Computed properties of ScMo2In4 (I4/mmm)

This crystal was derived from ScMo2Al4 (I4/mmm; itself a constructed crystal) by replacing Al by In.

Method
Structure relaxed by r2SCAN in our DFT code. Relaxed separately: the hybrid HSE06 (our DFT code), PBEsol (our DFT code) and the machine-learned potential MACE-MPA-0.

Computing times, on virtual CPUs of a shared AMD EPYC server
Method | k-points | One run
r2SCAN (our DFT code) | 9×9×9 | 49 s on 1 CPU
PBEsol (our DFT code) | 9×9×9 | 41 s on 1 CPU
SCAN (GPAW) | 9×9×9 | not given
MS0 (VASP) | 9×9×9 | not given
HSE06 (our DFT code) | 7×7×7 | 37 s on 6 CPUs
HISS (our DFT code) | 7×7×7 | 43 s on 6 CPUs
MACE-MPA-0 | n/a | under 1 s on 1 CPU
PBEsol+DMFT (w2dynamics) | 8×8×8 | not given
One run is the wall time to compute the 7-atom cell from scratch, at fixed geometry with those k-points, plus any analysis of its bands, orbitals and charges, which differs between methods. DMFT's k-points and times are for primitive cells, which can have fewer atoms, and one run covers its bands and all the iterations of its loop.

HSE06 tends to make a metal's bands too wide and its moments too large, so a GGA is often nearer to measurement. The density of states is a broadened average over interpolated bands, and can be 20% or more from the value at the Fermi level itself.

Structure
The crystal is tetragonal, I4/mmm (No. 139), with a = 7.068 Å, c = 5.627 Å. Its sites are In 8h (0.297, 0.297, 0); Sc 2a (0, 0, 0); Mo 4d (0, 1/2, 1/4).

Properties
Property | r2SCAN | HSE06 | PBEsol | MACE-MPA-0
Formation energy (eV/atom) | 0.004 | 0.044 | 0.037 | 0.096
Volume per atom (Å³) | 20.08 | 19.94 | 19.63 | 20.27
Bulk modulus (GPa) | 120 | 122 | 123 | 113
Density of states within 0.4 eV of E_F (states/eV per atom) | 0.56 | 0.44 | 0.60 | n/a
Shear modulus (GPa) | 45 | n/a | 49 | 39

It has no band gap in r2SCAN, and the states at the Fermi level are mainly Mo d and Sc d. It has none in HSE06 or HISS either. The hybrid HISS in our DFT code disagrees on the shear modulus, giving 65 GPa. Dynamical mean-field theory (PBEsol+DMFT in w2dynamics; U = 3.2 eV and J = 0.53 eV on Mo d) describes the paramagnet at 600 K. Such results depend on U and J. The paramagnet is a Fermi liquid. It has a mass enhancement of 1.1 and no large unscreened d moment.

Stability
At 0 K, PBEsol finds no imaginary vibration at the zone centre, though MACE-MPA-0 finds it unstable, with imaginary vibration in a supercell of 56 atoms (down to 35i cm⁻¹).